Relaxed structures from a DFT study of Ti substituting for Mo at the (112)[1-10] symmetric tilt grain boundary in C11b MoSi2

They can include metastable forms and reference structures, such as a clean host or a free molecule. Learned potentials proposed many of the starting structures, and made any amorphous part.

A periodic cell (Mo26Si54Ti), relaxed in r2SCAN:
81
Lattice="9.6053 0 0 0 9.6053 0 4.8027 4.8027 11.7272" pbc="T T T"
Ti -0.001 0.002 0
Mo 3.215 0.002 0.001
Mo 6.389 0.003 0
Mo 3.205 3.208 0
Mo 6.399 3.208 0
Mo 9.605 3.218 0
Mo 0 6.392 0.001
Mo 3.206 6.402 0.001
Mo 6.399 6.402 0
Si 1.596 1.599 1.286
Si 4.802 1.609 1.292
Si 8.008 1.599 1.285
Si 1.606 4.805 1.292
Si 4.802 4.805 1.293
Si 7.998 4.806 1.292
Si 1.596 8.011 1.285
Si 4.802 8.001 1.292
Si 8.008 8.011 1.286
Si 3.198 3.2 2.62
Si 6.407 3.2 2.62
Si 9.605 3.207 2.622
Si 3.198 6.41 2.62
Si 6.407 6.41 2.62
Si 9.605 6.404 2.622
Si 3.204 9.608 2.622
Si 6.401 9.608 2.622
Si 9.605 9.608 2.592
Mo 1.604 1.608 3.914
Mo 4.802 1.605 3.912
Mo 8 1.607 3.914
Mo 1.601 4.805 3.912
Mo 4.802 4.806 3.913
Mo 8.003 4.806 3.912
Mo 1.605 8.003 3.914
Mo 4.802 8.006 3.912
Mo 8 8.003 3.914
Si 3.201 3.204 5.201
Si 6.403 3.204 5.201
Si 9.605 3.203 5.198
Si 3.201 6.407 5.201
Si 6.403 6.407 5.201
Si 9.605 6.408 5.198
Si 3.2 9.608 5.198
Si 6.404 9.608 5.198
Si 9.605 9.608 5.187
Si 4.802 4.805 6.541
Si 8.003 4.805 6.53
Si 11.207 4.805 6.53
Si 4.802 8.005 6.53
Si 8.004 8.006 6.527
Si 11.206 8.007 6.527
Si 4.803 11.21 6.53
Si 8.004 11.208 6.527
Si 11.206 11.208 6.527
Mo 6.407 3.2 7.814
Mo 9.605 3.203 7.816
Mo 12.803 3.2 7.814
Mo 6.407 6.41 7.814
Mo 9.605 6.407 7.816
Mo 12.803 6.41 7.814
Mo 3.201 9.607 7.816
Mo 6.404 9.607 7.816
Mo 9.605 9.607 7.815
Si 4.802 4.805 9.136
Si 8.006 4.805 9.106
Si 11.203 4.805 9.106
Si 4.802 8.009 9.106
Si 8 8.003 9.108
Si 11.21 8.003 9.109
Si 4.802 11.207 9.106
Si 8 11.212 9.108
Si 11.209 11.212 9.108
Si 6.399 6.401 10.442
Si 9.605 6.412 10.436
Si 12.811 6.401 10.443
Si 6.409 9.607 10.436
Si 9.605 9.607 10.435
Si 12.801 9.608 10.436
Si 6.399 12.814 10.443
Si 9.605 12.804 10.436
Si 12.811 12.814 10.442

A periodic cell (Mo55Si112Ti), relaxed in r2SCAN with the first 20 atoms held:
168
Lattice="9.056 0 0 4.528 9.0347 0 0 0 28.2001" pbc="T T T"
Mo 1.132 0.516 0
Mo 5.66 0.516 0
Mo 5.66 5.033 0
Mo 10.188 5.033 0
Si 3.396 4.014 1.13
Si 7.924 4.014 1.13
Si 7.924 8.532 1.13
Si 12.452 8.532 1.13
Si 5.66 2.734 1.343
Si 10.188 2.734 1.343
Si 5.66 7.251 1.343
Si 10.188 7.251 1.343
Si 5.66 2.734 26.857
Si 10.188 2.734 26.857
Si 5.66 7.251 26.857
Si 10.188 7.251 26.857
Si 3.396 4.014 27.07
Si 7.924 4.014 27.07
Si 7.924 8.532 27.07
Si 12.452 8.532 27.07
Mo 3.396 1.693 2.197
Mo 7.924 1.693 2.197
Mo 3.396 6.21 2.196
Mo 7.924 6.21 2.197
Si 1.132 0.557 2.745
Si 5.66 0.557 2.745
Si 5.66 5.074 2.744
Si 10.188 5.074 2.744
Si 3.396 3.955 3.553
Si 7.923 3.955 3.553
Si 7.923 8.472 3.553
Si 12.451 8.472 3.553
Mo 5.659 2.818 4.084
Mo 10.187 2.818 4.084
Mo 5.659 7.336 4.084
Mo 10.188 7.336 4.084
Si 3.395 1.698 4.741
Si 7.923 1.698 4.74
Si 3.395 6.216 4.74
Si 7.923 6.216 4.741
Si 1.131 0.549 5.409
Si 5.659 0.549 5.409
Si 5.659 5.066 5.408
Si 10.187 5.066 5.408
Mo 3.395 3.95 6.079
Mo 7.923 3.95 6.079
Mo 7.923 8.467 6.08
Mo 12.451 8.467 6.079
Si 5.659 2.828 6.7
Si 10.187 2.828 6.7
Si 5.659 7.345 6.7
Si 10.187 7.345 6.7
Si 3.395 1.681 7.395
Si 7.923 1.681 7.393
Si 3.395 6.2 7.39
Si 7.923 6.198 7.392
Mo 1.132 0.558 8
Mo 5.658 0.558 8
Mo 5.66 5.076 7.999
Mo 10.186 5.076 7.999
Si 3.395 3.961 8.69
Si 7.923 3.961 8.69
Si 7.923 8.476 8.688
Si 12.451 8.477 8.688
Si 5.658 2.809 9.349
Si 10.188 2.809 9.349
Si 5.659 7.327 9.35
Si 10.186 7.327 9.35
Mo 3.395 1.684 9.993
Mo 7.923 1.685 9.991
Mo 3.395 6.207 9.978
Mo 7.923 6.208 9.994
Si 1.131 0.551 10.544
Si 5.659 0.551 10.544
Si 5.66 5.071 10.544
Si 10.185 5.071 10.544
Si 3.394 3.956 11.352
Si 7.923 3.954 11.358
Si 7.922 8.469 11.362
Si 12.45 8.46 11.358
Mo 5.665 2.807 11.872
Mo 10.18 2.807 11.872
Mo 5.658 7.329 11.886
Mo 10.187 7.329 11.886
Si 3.394 1.78 12.781
Si 7.922 1.77 12.753
Si 3.394 6.284 12.754
Si 7.922 6.272 12.755
Si 1.137 0.493 12.968
Si 5.65 0.493 12.968
Si 5.66 4.998 12.978
Si 10.184 4.998 12.978
Ti 3.394 3.985 14.1
Mo 7.922 3.978 14.1
Mo 7.922 8.477 14.1
Mo 12.45 8.513 14.1
Si 1.138 0.493 15.233
Si 5.651 0.493 15.233
Si 5.66 4.998 15.222
Si 10.185 4.998 15.222
Si 3.395 1.78 15.419
Si 7.923 1.769 15.448
Si 3.395 6.284 15.446
Si 7.923 6.272 15.445
Mo 5.666 2.807 16.328
Mo 10.18 2.807 16.328
Mo 5.659 7.329 16.314
Mo 10.187 7.329 16.314
Si 3.395 3.956 16.848
Si 7.923 3.954 16.842
Si 7.923 8.469 16.838
Si 12.451 8.46 16.843
Si 1.131 0.551 17.656
Si 5.659 0.551 17.656
Si 5.661 5.071 17.657
Si 10.186 5.071 17.657
Mo 3.395 1.684 18.207
Mo 7.923 1.685 18.209
Mo 3.395 6.207 18.222
Mo 7.923 6.208 18.206
Si 5.66 7.327 18.85
Si 10.187 7.327 18.85
Si 5.658 2.809 18.852
Si 10.188 2.809 18.852
Si 3.395 3.961 19.51
Si 7.923 3.961 19.511
Si 7.923 8.476 19.512
Si 12.451 8.477 19.512
Mo 1.132 0.558 20.2
Mo 5.659 0.558 20.2
Mo 5.66 5.076 20.201
Mo 10.187 5.076 20.201
Si 3.396 1.682 20.805
Si 7.923 1.681 20.807
Si 3.396 6.2 20.81
Si 7.923 6.199 20.808
Si 5.659 2.828 21.5
Si 10.188 2.828 21.5
Si 5.66 7.345 21.5
Si 10.187 7.345 21.5
Mo 3.396 3.95 22.121
Mo 7.923 3.95 22.121
Mo 7.924 8.467 22.12
Mo 12.451 8.467 22.122
Si 1.131 0.549 22.791
Si 5.66 0.549 22.791
Si 5.66 5.066 22.792
Si 10.188 5.066 22.792
Si 3.396 1.698 23.459
Si 7.924 1.698 23.46
Si 3.396 6.216 23.46
Si 7.924 6.216 23.459
Mo 5.66 2.819 24.116
Mo 10.188 2.819 24.116
Mo 5.66 7.336 24.116
Mo 10.188 7.336 24.116
Si 3.396 3.955 24.647
Si 7.924 3.955 24.647
Si 7.924 8.472 24.647
Si 12.452 8.472 24.647
Si 1.132 0.557 25.455
Si 5.66 0.557 25.455
Si 5.66 5.074 25.455
Si 10.188 5.074 25.455
Mo 3.396 1.693 26.003
Mo 7.924 1.693 26.003
Mo 3.396 6.21 26.004
Mo 7.924 6.21 26.003

A periodic cell (Mo55Si112Ti), relaxed in r2SCAN with the first 20 atoms held:
168
Lattice="9.056 0 0 4.528 9.0347 0 0 0 28.2001" pbc="T T T"
Mo 1.132 0.516 0
Mo 5.66 0.516 0
Mo 5.66 5.033 0
Mo 10.188 5.033 0
Si 3.396 4.014 1.13
Si 7.924 4.014 1.13
Si 7.924 8.532 1.13
Si 12.452 8.532 1.13
Si 5.66 2.734 1.343
Si 10.188 2.734 1.343
Si 5.66 7.251 1.343
Si 10.188 7.251 1.343
Si 5.66 2.734 26.857
Si 10.188 2.734 26.857
Si 5.66 7.251 26.857
Si 10.188 7.251 26.857
Si 3.396 4.014 27.07
Si 7.924 4.014 27.07
Si 7.924 8.532 27.07
Si 12.452 8.532 27.07
Mo 3.396 1.693 2.201
Mo 7.924 1.693 2.201
Mo 3.396 6.21 2.2
Mo 7.924 6.21 2.2
Si 1.132 0.559 2.747
Si 5.66 0.558 2.747
Si 5.66 5.077 2.747
Si 10.188 5.077 2.747
Si 3.396 3.957 3.556
Si 7.923 3.957 3.556
Si 7.924 8.474 3.557
Si 12.452 8.474 3.557
Mo 5.66 2.821 4.09
Mo 10.188 2.822 4.089
Mo 5.66 7.339 4.09
Mo 10.188 7.339 4.09
Si 3.395 1.702 4.743
Si 7.924 1.702 4.743
Si 3.396 6.219 4.743
Si 7.924 6.219 4.743
Si 1.131 0.553 5.414
Si 5.66 0.552 5.412
Si 5.66 5.07 5.411
Si 10.188 5.071 5.412
Mo 3.396 3.956 6.085
Mo 7.923 3.956 6.085
Mo 7.924 8.472 6.09
Mo 12.451 8.472 6.09
Si 5.659 2.834 6.706
Si 10.187 2.834 6.706
Si 5.66 7.348 6.703
Si 10.187 7.35 6.707
Si 3.396 1.687 7.393
Si 7.923 1.687 7.393
Si 3.396 6.204 7.398
Si 7.923 6.204 7.398
Mo 1.131 0.565 8.008
Mo 5.659 0.568 8.017
Mo 5.659 5.084 8.008
Mo 10.187 5.085 8.011
Si 3.4 3.968 8.691
Si 7.919 3.968 8.691
Si 7.921 8.482 8.695
Si 12.453 8.482 8.694
Si 10.187 2.811 9.331
Si 5.659 2.817 9.357
Si 5.659 7.342 9.365
Si 10.187 7.327 9.367
Mo 3.39 1.7 10.002
Mo 7.928 1.7 10.002
Mo 3.396 6.213 10.008
Mo 7.922 6.213 10.008
Si 5.659 5.073 10.545
Si 1.131 0.591 10.558
Si 5.659 0.558 10.553
Si 10.187 5.045 10.563
Si 3.398 3.954 11.361
Si 7.919 3.954 11.361
Si 7.923 8.475 11.36
Si 12.45 8.476 11.36
Mo 5.659 2.819 11.895
Mo 5.659 7.331 11.895
Mo 10.187 7.348 11.902
Ti 10.186 2.805 11.983
Si 3.389 1.773 12.768
Si 7.928 1.773 12.768
Si 3.4 6.301 12.761
Si 7.917 6.302 12.761
Si 1.13 0.488 12.96
Si 5.658 0.504 12.971
Si 5.658 5.017 12.962
Si 10.186 5.043 12.966
Mo 3.416 4.003 14.103
Mo 7.899 4.003 14.104
Mo 7.93 8.504 14.115
Mo 12.442 8.504 14.115
Si 1.13 0.493 15.222
Si 5.658 0.489 15.233
Si 5.658 5.003 15.228
Si 10.186 5.006 15.218
Si 3.399 1.776 15.435
Si 7.917 1.776 15.435
Si 3.395 6.291 15.443
Si 7.922 6.291 15.443
Mo 5.658 2.812 16.31
Mo 10.186 2.816 16.299
Mo 5.658 7.332 16.306
Mo 10.186 7.33 16.304
Si 3.392 3.951 16.844
Si 7.924 3.951 16.844
Si 7.921 8.468 16.844
Si 12.451 8.468 16.844
Si 10.186 5.07 17.65
Si 1.131 0.554 17.651
Si 5.658 0.552 17.655
Si 5.659 5.072 17.654
Mo 3.394 1.689 18.195
Mo 7.923 1.689 18.195
Mo 3.394 6.206 18.197
Mo 7.923 6.207 18.197
Si 5.659 2.81 18.846
Si 10.187 2.809 18.842
Si 5.659 7.327 18.843
Si 10.187 7.326 18.843
Si 3.395 3.96 19.51
Si 7.922 3.96 19.51
Si 7.922 8.477 19.51
Si 12.451 8.477 19.51
Mo 1.131 0.558 20.19
Mo 5.659 0.558 20.19
Mo 5.659 5.076 20.191
Mo 10.187 5.075 20.189
Si 3.395 1.68 20.802
Si 7.923 1.68 20.802
Si 3.395 6.198 20.803
Si 7.923 6.198 20.803
Si 5.659 2.828 21.497
Si 10.187 2.828 21.496
Si 5.659 7.345 21.496
Si 10.187 7.345 21.496
Mo 3.395 3.949 22.113
Mo 7.923 3.949 22.113
Mo 7.923 8.467 22.113
Mo 12.451 8.467 22.113
Si 1.131 0.548 22.788
Si 5.659 0.548 22.788
Si 5.659 5.065 22.788
Si 10.187 5.065 22.788
Si 3.395 1.698 23.456
Si 7.923 1.698 23.456
Si 3.395 6.215 23.456
Si 7.923 6.215 23.456
Mo 5.659 2.818 24.11
Mo 10.187 2.818 24.11
Mo 5.659 7.335 24.11
Mo 10.187 7.335 24.11
Si 3.396 3.954 24.644
Si 7.923 3.954 24.644
Si 7.923 8.471 24.644
Si 12.451 8.471 24.644
Si 1.132 0.557 25.453
Si 5.66 0.557 25.454
Si 5.66 5.074 25.454
Si 10.188 5.074 25.453
Mo 3.396 1.692 25.999
Mo 7.924 1.692 25.999
Mo 3.396 6.209 26
Mo 7.924 6.209 26

A slab (Mo55Si112Ti), relaxed in r2SCAN with the first 20 atoms held:
168
Lattice="9.056 0 0 4.528 9.0347 0 0 0 40.27" pbc="T T F"
Si 5.659 2.78 17.809
Si 10.187 2.78 17.809
Si 5.659 7.297 17.809
Si 10.187 7.297 17.809
Si 3.395 4.061 18.023
Si 7.923 4.061 18.023
Si 7.923 8.578 18.023
Si 12.451 8.578 18.023
Mo 1.131 0.563 19.155
Mo 5.659 0.563 19.155
Mo 5.659 5.081 19.155
Mo 10.187 5.081 19.155
Si 3.395 4.065 20.284
Si 7.923 4.065 20.284
Si 7.923 8.582 20.284
Si 12.451 8.582 20.284
Si 5.659 2.782 20.499
Si 10.187 2.782 20.499
Si 5.659 7.3 20.499
Si 10.187 7.3 20.499
Si 3.394 2.139 6.498
Si 7.923 2.139 6.498
Si 3.395 6.656 6.498
Si 7.923 6.656 6.498
Mo 5.659 2.809 7.292
Mo 10.187 2.809 7.292
Mo 5.659 7.327 7.292
Mo 10.187 7.327 7.292
Si 3.395 3.994 7.931
Si 7.923 3.994 7.931
Si 7.923 8.511 7.931
Si 12.451 8.511 7.931
Si 1.131 0.598 8.425
Si 5.659 0.598 8.425
Si 5.659 5.115 8.425
Si 10.187 5.115 8.425
Mo 3.395 1.732 9.191
Mo 7.923 1.732 9.191
Mo 3.395 6.249 9.191
Mo 7.923 6.249 9.191
Si 5.659 2.846 9.805
Si 10.187 2.846 9.805
Si 5.659 7.364 9.805
Si 10.187 7.364 9.805
Si 3.395 3.994 10.47
Si 7.923 3.994 10.47
Si 7.923 8.511 10.47
Si 12.451 8.511 10.47
Mo 1.131 0.601 11.131
Mo 5.659 0.601 11.131
Mo 5.659 5.119 11.131
Mo 10.187 5.119 11.131
Si 3.395 1.725 11.763
Si 7.923 1.725 11.763
Si 3.395 6.242 11.763
Si 7.923 6.242 11.763
Si 5.659 2.868 12.448
Si 10.187 2.868 12.448
Si 5.659 7.385 12.448
Si 10.187 7.385 12.448
Mo 3.395 3.997 13.073
Mo 7.923 3.997 13.073
Mo 7.923 8.514 13.073
Mo 12.451 8.514 13.073
Si 1.131 0.598 13.729
Si 5.659 0.598 13.729
Si 5.659 5.115 13.729
Si 10.187 5.115 13.729
Si 3.395 1.743 14.412
Si 7.923 1.743 14.412
Si 3.395 6.261 14.412
Si 7.923 6.261 14.412
Mo 5.659 2.867 15.064
Mo 10.187 2.867 15.064
Mo 5.659 7.384 15.064
Mo 10.187 7.384 15.064
Si 3.395 4.001 15.598
Si 7.923 4.001 15.598
Si 7.923 8.519 15.598
Si 12.451 8.519 15.598
Si 1.131 0.605 16.402
Si 5.659 0.605 16.402
Si 5.659 5.122 16.402
Si 10.187 5.122 16.402
Mo 3.395 1.738 16.955
Mo 7.923 1.738 16.955
Mo 3.395 6.256 16.955
Mo 7.923 6.256 16.955
Mo 3.395 1.741 21.354
Mo 7.923 1.741 21.355
Mo 3.395 6.259 21.355
Mo 7.923 6.258 21.355
Si 1.131 0.607 21.903
Si 5.659 0.607 21.903
Si 5.659 5.124 21.903
Si 10.187 5.124 21.903
Si 3.395 4.004 22.71
Si 7.923 4.003 22.709
Si 7.923 8.521 22.709
Si 12.451 8.521 22.71
Mo 5.659 2.869 23.246
Mo 10.187 2.869 23.246
Mo 5.659 7.386 23.245
Mo 10.187 7.386 23.245
Si 3.395 1.748 23.894
Si 7.923 1.748 23.898
Si 3.395 6.267 23.897
Si 7.923 6.265 23.896
Si 1.13 0.6 24.574
Si 5.66 0.6 24.574
Si 5.659 5.117 24.574
Si 10.187 5.117 24.574
Mo 3.395 4.002 25.239
Mo 7.923 4 25.24
Mo 7.923 8.518 25.237
Mo 12.451 8.519 25.238
Si 5.659 2.878 25.861
Si 10.186 2.878 25.861
Si 5.658 7.398 25.86
Si 10.187 7.398 25.86
Si 3.395 1.729 26.532
Si 3.395 6.25 26.545
Si 7.923 6.247 26.542
Si 7.923 1.729 26.552
Mo 1.128 0.613 27.178
Mo 5.662 0.613 27.178
Mo 5.659 5.127 27.176
Mo 10.187 5.127 27.177
Si 3.395 4.007 27.841
Si 7.923 4.001 27.836
Si 7.923 8.52 27.833
Si 12.451 8.523 27.843
Si 5.652 2.858 28.51
Si 10.193 2.858 28.51
Si 5.655 7.372 28.497
Si 10.19 7.372 28.497
Mo 3.395 1.727 29.126
Mo 7.923 6.245 29.13
Mo 3.395 6.253 29.136
Mo 7.923 1.746 29.166
Si 1.129 0.606 29.799
Si 5.661 0.606 29.8
Si 5.66 5.133 29.801
Si 10.186 5.133 29.801
Si 3.395 3.991 30.457
Si 7.923 3.987 30.469
Si 7.923 8.468 30.452
Si 12.451 8.497 30.48
Mo 5.618 2.867 31.1
Mo 10.229 2.867 31.099
Mo 5.651 7.383 31.069
Mo 10.195 7.383 31.068
Si 3.395 1.647 31.694
Si 7.923 6.242 31.831
Si 7.923 1.738 31.881
Si 3.396 6.253 31.871
Si 1.14 0.61 32.369
Si 5.65 0.61 32.37
Si 5.65 5.135 32.372
Si 10.198 5.135 32.372
Mo 7.924 3.969 32.94
Mo 7.923 8.443 32.96
Mo 12.451 8.471 32.985
Ti 3.397 3.889 33.088
Si 5.728 3.285 33.807
Si 10.12 3.285 33.806
Si 5.656 7.755 33.752
Si 10.191 7.754 33.752

A slab (Mo55Si112Ti), relaxed in r2SCAN with the first 20 atoms held:
168
Lattice="9.056 0 0 4.528 9.0347 0 0 0 40.27" pbc="T T F"
Si 5.659 2.78 17.809
Si 10.187 2.78 17.809
Si 5.659 7.297 17.809
Si 10.187 7.297 17.809
Si 3.395 4.061 18.023
Si 7.923 4.061 18.023
Si 7.923 8.578 18.023
Si 12.451 8.578 18.023
Mo 1.131 0.563 19.155
Mo 5.659 0.563 19.155
Mo 5.659 5.081 19.155
Mo 10.187 5.081 19.155
Si 3.395 4.065 20.284
Si 7.923 4.065 20.284
Si 7.923 8.582 20.284
Si 12.451 8.582 20.284
Si 5.659 2.782 20.499
Si 10.187 2.782 20.499
Si 5.659 7.3 20.499
Si 10.187 7.3 20.499
Si 3.395 2.14 6.498
Si 7.923 2.14 6.498
Si 3.395 6.657 6.498
Si 7.923 6.657 6.498
Mo 5.659 2.811 7.292
Mo 10.187 2.811 7.292
Mo 5.659 7.328 7.292
Mo 10.187 7.328 7.292
Si 3.395 3.995 7.931
Si 7.923 3.995 7.931
Si 7.923 8.512 7.931
Si 12.451 8.512 7.931
Si 1.131 0.599 8.425
Si 5.659 0.599 8.425
Si 5.659 5.116 8.425
Si 10.187 5.116 8.425
Mo 3.395 1.733 9.191
Mo 7.923 1.733 9.191
Mo 3.395 6.25 9.191
Mo 7.923 6.25 9.191
Si 5.659 2.847 9.805
Si 10.187 2.847 9.805
Si 5.659 7.364 9.805
Si 10.187 7.365 9.805
Si 3.395 3.994 10.47
Si 7.923 3.994 10.47
Si 7.923 8.512 10.47
Si 12.451 8.512 10.47
Mo 1.131 0.602 11.131
Mo 5.659 0.602 11.131
Mo 5.659 5.119 11.131
Mo 10.187 5.119 11.131
Si 3.395 1.726 11.763
Si 7.923 1.726 11.763
Si 3.395 6.243 11.763
Si 7.923 6.243 11.763
Si 5.659 2.869 12.448
Si 10.187 2.869 12.448
Si 5.659 7.386 12.448
Si 10.187 7.386 12.448
Mo 3.395 3.998 13.074
Mo 7.923 3.998 13.074
Mo 7.923 8.515 13.074
Mo 12.451 8.515 13.074
Si 1.131 0.599 13.729
Si 5.659 0.599 13.729
Si 5.659 5.116 13.729
Si 10.187 5.116 13.729
Si 3.395 1.744 14.412
Si 7.923 1.744 14.412
Si 3.395 6.261 14.412
Si 7.923 6.261 14.412
Mo 5.659 2.867 15.065
Mo 10.187 2.867 15.065
Mo 5.659 7.384 15.065
Mo 10.187 7.384 15.065
Si 3.395 4.002 15.598
Si 7.923 4.002 15.598
Si 7.923 8.519 15.598
Si 12.451 8.519 15.598
Si 1.131 0.605 16.401
Si 5.659 0.605 16.401
Si 5.659 5.122 16.401
Si 10.187 5.122 16.401
Mo 3.395 1.739 16.956
Mo 7.923 1.739 16.956
Mo 3.395 6.256 16.956
Mo 7.923 6.256 16.956
Mo 3.395 1.742 21.357
Mo 7.923 1.742 21.357
Mo 3.395 6.258 21.356
Mo 7.923 6.258 21.356
Si 1.131 0.607 21.901
Si 5.659 0.607 21.902
Si 5.659 5.125 21.901
Si 10.187 5.125 21.902
Si 3.394 4.005 22.709
Si 7.923 4.005 22.709
Si 7.923 8.522 22.71
Si 12.451 8.522 22.71
Mo 5.659 2.87 23.249
Mo 10.187 2.87 23.249
Mo 5.659 7.388 23.248
Mo 10.187 7.388 23.247
Si 3.394 1.75 23.896
Si 7.923 1.75 23.896
Si 3.394 6.268 23.895
Si 7.923 6.268 23.895
Si 1.131 0.603 24.573
Si 5.659 0.602 24.573
Si 5.659 5.119 24.57
Si 10.187 5.12 24.573
Mo 3.395 4.004 25.242
Mo 7.922 4.004 25.242
Mo 7.926 8.522 25.242
Mo 12.448 8.522 25.242
Si 5.659 2.881 25.858
Si 10.186 2.884 25.867
Si 5.659 7.402 25.857
Si 10.187 7.399 25.859
Si 3.39 1.732 26.543
Si 7.927 1.732 26.542
Si 3.396 6.25 26.539
Si 7.921 6.25 26.538
Mo 1.131 0.616 27.179
Mo 5.659 0.623 27.193
Mo 5.659 5.13 27.176
Mo 10.187 5.129 27.179
Si 3.393 4.007 27.832
Si 7.925 4.007 27.832
Si 7.919 8.523 27.836
Si 12.455 8.523 27.836
Si 5.659 2.864 28.506
Si 10.186 2.859 28.521
Si 5.659 7.378 28.494
Si 10.187 7.37 28.498
Mo 3.396 6.252 29.135
Mo 7.921 6.252 29.135
Mo 3.376 1.744 29.165
Mo 7.94 1.744 29.164
Si 1.13 0.607 29.796
Si 5.658 0.612 29.803
Si 5.658 5.13 29.786
Si 10.186 5.128 29.814
Si 3.426 3.991 30.455
Si 7.891 3.99 30.454
Si 7.919 8.49 30.465
Si 12.455 8.49 30.464
Mo 5.658 2.862 31.076
Mo 5.659 7.374 31.062
Mo 10.186 7.385 31.065
Ti 10.186 2.888 31.212
Si 3.439 1.699 31.82
Si 7.877 1.698 31.82
Si 3.399 6.252 31.821
Si 7.918 6.252 31.821
Si 1.131 0.552 32.34
Si 5.659 5.138 32.35
Si 5.659 0.581 32.371
Si 10.187 5.256 32.458
Mo 3.373 3.949 32.947
Mo 7.946 3.948 32.947
Mo 7.918 8.442 32.97
Mo 12.456 8.442 32.97
Si 10.187 7.682 33.739
Si 5.659 3.283 33.756
Si 5.659 7.719 33.764
Si 10.187 3.482 33.934
